Relaxed structures from a DFT study of OH adsorbed on chlorinated rutile TiO2(110), with 2.6 terminal Cl and 2.6 bridging Cl per nm²

They can include metastable forms and reference structures, such as a clean host or a free molecule. Learned potentials proposed many of the starting structures, and made any amorphous part.

A slab (Cl6H13O76Ti36, net moment 1 μB), relaxed in r2SCAN+rVV10 with the first 54 atoms held:
131
Lattice="10.9719 0 0 3.3121 10.4601 0 0 0 28" pbc="T T F"
H 0.694 0.504 5
H 3.074 2.247 5
H 5.455 3.991 5
H 7.835 5.734 5
H 10.216 7.477 5
H 12.597 9.221 5
H 6.2 1.511 5.433
O 2.484 1.582 5.391
O 4.865 3.325 5.391
H 8.581 3.255 5.433
H 10.962 4.998 5.433
O 7.245 5.068 5.391
H 2.371 6.741 5.433
O 9.626 6.812 5.391
H 4.751 8.485 5.433
O 12.007 8.555 5.391
H 7.132 10.228 5.433
O 3.415 10.299 5.391
O 6.676 0.872 6.001
O 9.057 2.615 6.001
O 11.438 4.358 6.001
O 2.846 6.102 6.001
O 5.227 7.845 6.001
O 7.608 9.588 6.001
Ti 0 0 7.27
Ti 5.486 0 7.27
O 9.032 0.152 7.27
O 4.321 1.591 7.27
Ti 2.381 1.743 7.27
Ti 7.867 1.743 7.27
O 11.413 1.895 7.27
O 6.701 3.335 7.27
Ti 4.761 3.487 7.27
Ti 10.247 3.487 7.27
O 2.821 3.639 7.27
O 9.082 5.078 7.27
Ti 1.656 5.23 7.27
Ti 7.142 5.23 7.27
O 5.202 5.382 7.27
O 11.463 6.821 7.27
Ti 4.037 6.973 7.27
Ti 9.523 6.973 7.27
O 7.583 7.125 7.27
O 2.871 8.565 7.27
Ti 6.417 8.717 7.27
Ti 11.903 8.717 7.27
O 9.963 8.869 7.27
O 5.252 10.308 7.27
O 6.676 0.872 8.538
O 9.057 2.615 8.538
O 11.438 4.358 8.538
O 2.846 6.102 8.538
O 5.227 7.845 8.538
O 7.608 9.588 8.538
O 0.029 0.011 9.269
O 2.414 1.75 9.299
O 4.777 3.469 9.299
O 7.167 5.221 9.296
O 9.527 6.958 9.298
O 11.9 8.705 9.27
Ti 5.959 4.355 10.442
Ti 13.115 9.578 10.356
O 8.63 0.711 10.53
Ti 1.293 0.919 10.522
O 11 2.453 10.543
O 2.42 4.202 10.543
O 4.798 5.943 10.534
O 11.889 6.248 10.524
O 7.181 7.689 10.541
Ti 10.659 7.772 10.534
O 3.29 7.998 10.506
O 9.566 9.438 10.543
Ti 7.616 9.58 10.547
O 5.687 9.742 10.52
Ti 6.689 0.859 10.572
O 4.765 1.016 10.56
Ti 3.585 2.617 10.637
Ti 9.075 2.613 10.558
O 7.135 2.753 10.554
Ti 11.455 4.354 10.594
O 9.503 4.488 10.556
Ti 2.86 6.1 10.582
Ti 8.345 6.107 10.61
Ti 5.231 7.842 10.633
O 2.392 1.724 11.833
O 4.787 3.48 11.838
O 7.158 5.215 11.83
O 9.548 6.966 11.828
O 11.936 8.724 11.785
O 3.31 10.441 11.782
O 11.464 4.379 12.503
O 2.845 6.132 12.495
O 5.203 7.88 12.496
O 7.591 9.573 12.501
O 6.708 0.867 12.578
O 9.064 2.591 12.573
Ti 10.969 0.018 13.555
Ti 11.89 8.745 13.56
Ti 7.868 1.773 13.693
Ti 7.144 5.255 13.718
O 5.22 5.38 13.742
O 4.325 1.591 13.846
O 11.416 1.875 13.825
O 6.723 3.326 13.833
Ti 4.76 3.504 13.76
O 2.844 3.611 13.834
Ti 3.951 6.956 13.842
O 7.597 7.11 13.824
Ti 6.42 8.73 13.849
O 9.991 8.876 13.812
O 9.052 0.14 13.882
Ti 10.393 3.609 13.862
O 9.091 5.092 13.85
O 11.494 6.886 13.878
O 2.859 8.607 13.907
O 5.197 10.286 13.87
Ti 8.666 10.385 13.868
Ti 2.372 1.739 14.031
Ti 1.705 5.264 13.959
Ti 9.555 6.982 14.029
O 11.485 4.39 15.029
O 2.903 6.109 15.027
O 7.56 9.547 15
O 5.253 7.782 15.11
Cl 6.66 0.782 15.645
Cl 9.135 2.618 15.637
H 5.654 7.197 15.78
Cl 4.827 3.686 16.211
Cl 6.898 5.29 16.231
Cl 2.334 1.709 16.254
Cl 9.557 7.052 16.254

A slab (Cl6H13O76Ti36, net moment 1 μB), relaxed in r2SCAN+rVV10 with the first 54 atoms held:
131
Lattice="10.9719 0 0 3.3121 10.4601 0 0 0 28" pbc="T T F"
H 0.694 0.504 5
H 3.074 2.247 5
H 5.455 3.991 5
H 7.835 5.734 5
H 10.216 7.477 5
H 12.597 9.221 5
H 6.2 1.511 5.433
O 2.484 1.582 5.391
O 4.865 3.325 5.391
H 8.581 3.255 5.433
H 10.962 4.998 5.433
O 7.245 5.068 5.391
H 2.371 6.741 5.433
O 9.626 6.812 5.391
H 4.751 8.485 5.433
O 12.007 8.555 5.391
H 7.132 10.228 5.433
O 3.415 10.299 5.391
O 6.676 0.872 6.001
O 9.057 2.615 6.001
O 11.438 4.358 6.001
O 2.846 6.102 6.001
O 5.227 7.845 6.001
O 7.608 9.588 6.001
Ti 0 0 7.27
Ti 5.486 0 7.27
O 9.032 0.152 7.27
O 4.321 1.591 7.27
Ti 2.381 1.743 7.27
Ti 7.867 1.743 7.27
O 11.413 1.895 7.27
O 6.701 3.335 7.27
Ti 4.761 3.487 7.27
Ti 10.247 3.487 7.27
O 2.821 3.639 7.27
O 9.082 5.078 7.27
Ti 1.656 5.23 7.27
Ti 7.142 5.23 7.27
O 5.202 5.382 7.27
O 11.463 6.821 7.27
Ti 4.037 6.973 7.27
Ti 9.523 6.973 7.27
O 7.583 7.125 7.27
O 2.871 8.565 7.27
Ti 6.417 8.717 7.27
Ti 11.903 8.717 7.27
O 9.963 8.869 7.27
O 5.252 10.308 7.27
O 6.676 0.872 8.538
O 9.057 2.615 8.538
O 11.438 4.358 8.538
O 2.846 6.102 8.538
O 5.227 7.845 8.538
O 7.608 9.588 8.538
O 2.421 1.745 9.292
O 4.767 3.46 9.292
O 7.166 5.219 9.274
O 9.558 6.978 9.295
O 11.899 8.696 9.292
O 3.332 10.452 9.271
Ti 1.224 0.862 10.417
Ti 5.955 4.345 10.423
O 8.628 0.718 10.53
O 11.001 2.448 10.527
O 7.133 2.756 10.542
O 2.423 4.196 10.535
O 9.503 4.489 10.54
O 4.804 5.94 10.522
Ti 8.419 6.147 10.463
O 7.181 7.689 10.526
O 3.308 7.989 10.53
Ti 13.04 9.523 10.474
Ti 7.621 9.571 10.532
O 5.686 9.735 10.534
Ti 6.689 0.864 10.569
O 4.761 1.016 10.564
Ti 3.584 2.613 10.62
Ti 9.082 2.609 10.555
Ti 11.455 4.354 10.595
Ti 2.861 6.098 10.558
O 11.896 6.24 10.552
O 9.56 9.442 10.561
Ti 5.238 7.833 10.659
Ti 10.744 7.838 10.719
O 0.022 0.004 11.774
O 2.385 1.723 11.827
O 4.795 3.493 11.829
O 7.148 5.213 11.777
O 9.51 6.952 11.835
O 11.945 8.728 11.819
O 11.449 4.346 12.495
O 2.873 6.105 12.494
O 5.237 7.837 12.545
O 7.598 9.557 12.504
O 6.729 0.877 12.577
O 9.064 2.592 12.568
Ti 7.164 5.231 13.547
Ti 3.336 10.445 13.545
Ti 7.913 1.727 13.698
O 4.351 1.587 13.781
Ti 2.385 1.759 13.766
Ti 4.798 3.458 13.768
O 2.849 3.613 13.767
O 9.067 5.058 13.824
O 11.445 6.824 13.826
Ti 3.954 6.88 13.824
O 7.559 7.078 13.828
O 2.931 8.602 13.847
Ti 6.473 8.74 13.838
O 9.978 8.848 13.827
O 9.097 0.174 13.877
O 11.434 1.869 13.856
O 6.73 3.339 13.877
Ti 10.387 3.587 13.873
Ti 1.681 5.246 13.94
O 5.251 5.369 13.853
O 5.236 10.299 13.86
Ti 8.724 10.353 13.862
Ti 9.544 6.969 13.962
Ti 11.956 8.713 14.077
O 11.485 4.369 15.029
O 2.852 6.104 15.013
O 7.6 9.562 14.996
Cl 6.656 0.805 15.64
Cl 9.112 2.652 15.659
Cl 5.244 7.821 15.68
O 11.958 8.669 15.841
Cl 2.553 1.831 16.218
Cl 4.561 3.479 16.22
Cl 9.438 6.915 16.231
H 11.302 8.193 16.382

A slab (Cl6H13O76Ti36, net moment 1 μB), relaxed in r2SCAN+rVV10 with the first 54 atoms held:
131
Lattice="10.9719 0 0 3.3121 10.4601 0 0 0 28" pbc="T T F"
H 0.694 0.504 5
H 3.074 2.247 5
H 5.455 3.991 5
H 7.835 5.734 5
H 10.216 7.477 5
H 12.597 9.221 5
H 6.2 1.511 5.433
O 2.484 1.582 5.391
O 4.865 3.325 5.391
H 8.581 3.255 5.433
H 10.962 4.998 5.433
O 7.245 5.068 5.391
H 2.371 6.741 5.433
O 9.626 6.812 5.391
H 4.751 8.485 5.433
O 12.007 8.555 5.391
H 7.132 10.228 5.433
O 3.415 10.299 5.391
O 6.676 0.872 6.001
O 9.057 2.615 6.001
O 11.438 4.358 6.001
O 2.846 6.102 6.001
O 5.227 7.845 6.001
O 7.608 9.588 6.001
Ti 0 0 7.27
Ti 5.486 0 7.27
O 9.032 0.152 7.27
O 4.321 1.591 7.27
Ti 2.381 1.743 7.27
Ti 7.867 1.743 7.27
O 11.413 1.895 7.27
O 6.701 3.335 7.27
Ti 4.761 3.487 7.27
Ti 10.247 3.487 7.27
O 2.821 3.639 7.27
O 9.082 5.078 7.27
Ti 1.656 5.23 7.27
Ti 7.142 5.23 7.27
O 5.202 5.382 7.27
O 11.463 6.821 7.27
Ti 4.037 6.973 7.27
Ti 9.523 6.973 7.27
O 7.583 7.125 7.27
O 2.871 8.565 7.27
Ti 6.417 8.717 7.27
Ti 11.903 8.717 7.27
O 9.963 8.869 7.27
O 5.252 10.308 7.27
O 6.676 0.872 8.538
O 9.057 2.615 8.538
O 11.438 4.358 8.538
O 2.846 6.102 8.538
O 5.227 7.845 8.538
O 7.608 9.588 8.538
O 0.034 0.005 9.29
O 2.403 1.732 9.312
O 4.773 3.463 9.295
O 7.181 5.228 9.296
O 9.532 6.959 9.318
O 11.902 8.697 9.289
Ti 5.979 4.357 10.387
Ti 13.113 9.581 10.362
O 8.632 0.711 10.53
Ti 6.685 0.857 10.536
Ti 9.078 2.608 10.527
O 2.421 4.202 10.532
O 4.803 5.941 10.54
Ti 2.862 6.094 10.543
O 11.895 6.247 10.54
O 7.179 7.687 10.55
O 3.299 7.996 10.543
Ti 7.612 9.573 10.51
Ti 1.267 0.906 10.572
O 4.764 1.016 10.572
O 11 2.451 10.552
Ti 3.545 2.58 10.57
O 7.133 2.755 10.556
Ti 11.458 4.358 10.561
O 9.504 4.487 10.574
Ti 8.382 6.121 10.607
Ti 5.233 7.834 10.63
Ti 10.671 7.79 10.555
O 9.564 9.435 10.555
O 5.681 9.732 10.551
O 2.393 1.741 11.846
O 4.784 3.49 11.815
O 7.139 5.21 11.827
O 11.934 8.732 11.812
O 14.274 10.447 11.815
O 9.547 6.965 11.852
O 11.474 4.36 12.515
O 2.857 6.106 12.515
O 7.601 9.566 12.519
O 6.732 0.851 12.584
O 9.076 2.573 12.597
O 5.226 7.84 12.567
Ti 0.018 -0.001 13.591
Ti 4.795 3.46 13.601
Ti 11.904 8.729 13.585
Ti 7.88 1.736 13.684
Ti 7.141 5.256 13.654
O 6.712 3.303 13.826
Ti 10.409 3.592 13.827
O 5.228 5.352 13.83
Ti 3.935 6.9 13.817
Ti 6.463 8.741 13.815
O 9.065 0.135 13.938
O 4.349 1.595 13.855
O 11.423 1.864 13.892
O 2.888 3.612 13.897
O 9.074 5.069 13.869
O 11.49 6.873 13.893
O 7.589 7.091 13.852
O 2.863 8.592 13.906
O 9.999 8.86 13.859
O 5.222 10.296 13.876
Ti 8.695 10.364 13.881
Ti 1.703 5.234 13.984
Ti 2.398 1.747 14.073
Ti 9.563 6.958 14.057
O 11.473 4.37 15.037
O 2.881 6.093 15.043
O 7.592 9.558 15.007
Cl 6.653 0.808 15.669
Cl 9.107 2.671 15.705
Cl 5.246 7.824 15.678
O 7.032 4.964 15.941
H 7.764 4.32 16.12
Cl 2.443 1.72 16.296
Cl 9.527 6.973 16.28
Cl 5.65 4.173 16.53
